Relaxed surfaces of CuPtSbS2 (Cmc21)

Miller indices refer to the conventional cell with roughly a = 3.9 Å, b = 16.1 Å, c = 6.1 Å. A slab's termination, or an adsorbate's site, needn't be the most stable one. Unless it was free, the lattice is the bulk crystal's, which may come from another functional.

A (010) slab with H2O added as an adsorbate (Cu8H2OPt8S16Sb8), relaxed in r2SCAN+rVV10 with the first 20 atoms held:
43
Lattice="3.8768 6.0776 0 -3.8768 6.0776 0 0 0 28.6765" pbc="T T F"
Cu 0 3.152 6.345
S 0 5.347 6.307
Cu 0 9.23 6.345
S 0 11.424 6.307
S -1.938 8.207 6.789
S 1.938 8.207 6.789
Pt -1.938 5.986 7.782
Pt 1.938 5.986 7.782
Sb -1.938 3.618 8.798
Sb 1.938 3.618 8.798
Sb 0 0.564 9.358
Sb 0 6.641 9.358
Pt 0 2.928 10.375
Pt 0 9.006 10.375
S 0 5.176 11.331
S 0 11.253 11.331
S -1.938 8.271 11.821
S 1.938 8.271 11.821
Cu -1.938 6.042 12.266
Cu 1.938 6.042 12.266
Cu -1.94 9.078 13.912
Cu 1.937 9.078 13.913
S -1.938 5.229 14.356
S 1.936 5.229 14.355
S -0.001 2.134 14.847
S -0.001 8.213 14.849
Pt -0.001 5.962 15.801
Pt 0 12.047 15.803
Sb -0.001 3.598 16.827
Sb -0.002 9.681 16.821
Sb -1.933 6.654 17.376
Sb 1.932 6.657 17.372
Pt -1.93 9.018 18.401
Pt 1.927 9.019 18.4
S -1.94 5.176 19.363
S 1.935 5.179 19.358
Cu -0.002 0.09 19.831
S -0.003 2.295 19.896
S -0.002 8.37 19.887
Cu -0.01 6.181 20.103
H -0.053 4.065 21.508
O -0.034 4.954 21.915
H 0.792 4.984 22.409

A (010) slab with H2O added as an adsorbate (Cu8H2OPt8S16Sb8), relaxed in HSE06+D4 with the first 20 atoms held:
43
Lattice="3.8768 6.0776 0 -3.8768 6.0776 0 0 0 28.6765" pbc="T T F"
Cu 0 3.152 6.345
S 0 5.347 6.307
Cu 0 9.23 6.345
S 0 11.424 6.307
S -1.938 8.207 6.789
S 1.938 8.207 6.789
Pt -1.938 5.986 7.782
Pt 1.938 5.986 7.782
Sb -1.938 3.618 8.798
Sb 1.938 3.618 8.798
Sb 0 0.564 9.358
Sb 0 6.641 9.358
Pt 0 2.928 10.375
Pt 0 9.006 10.375
S 0 5.176 11.331
S 0 11.253 11.331
S -1.938 8.271 11.821
S 1.938 8.271 11.821
Cu -1.938 6.042 12.266
Cu 1.938 6.042 12.266
Cu -1.939 9.114 13.909
Cu 1.937 9.114 13.909
S -1.939 5.274 14.393
S 1.937 5.274 14.392
S -0.001 2.148 14.84
S -0.001 8.229 14.844
Pt -0.001 5.997 15.768
Pt 0 12.081 15.771
Sb -0.001 3.63 16.761
Sb -0.001 9.713 16.76
Sb -1.932 6.689 17.316
Sb 1.931 6.69 17.315
Pt -1.934 9.052 18.314
Pt 1.931 9.052 18.313
S -1.938 5.191 19.247
S 1.933 5.192 19.246
S -0.001 8.413 19.746
Cu -0.001 0.108 19.777
S -0.002 2.339 19.757
Cu -0.009 6.198 20.011
H -0.044 4.043 21.432
O -0.043 4.921 21.852
H 0.754 4.947 22.385
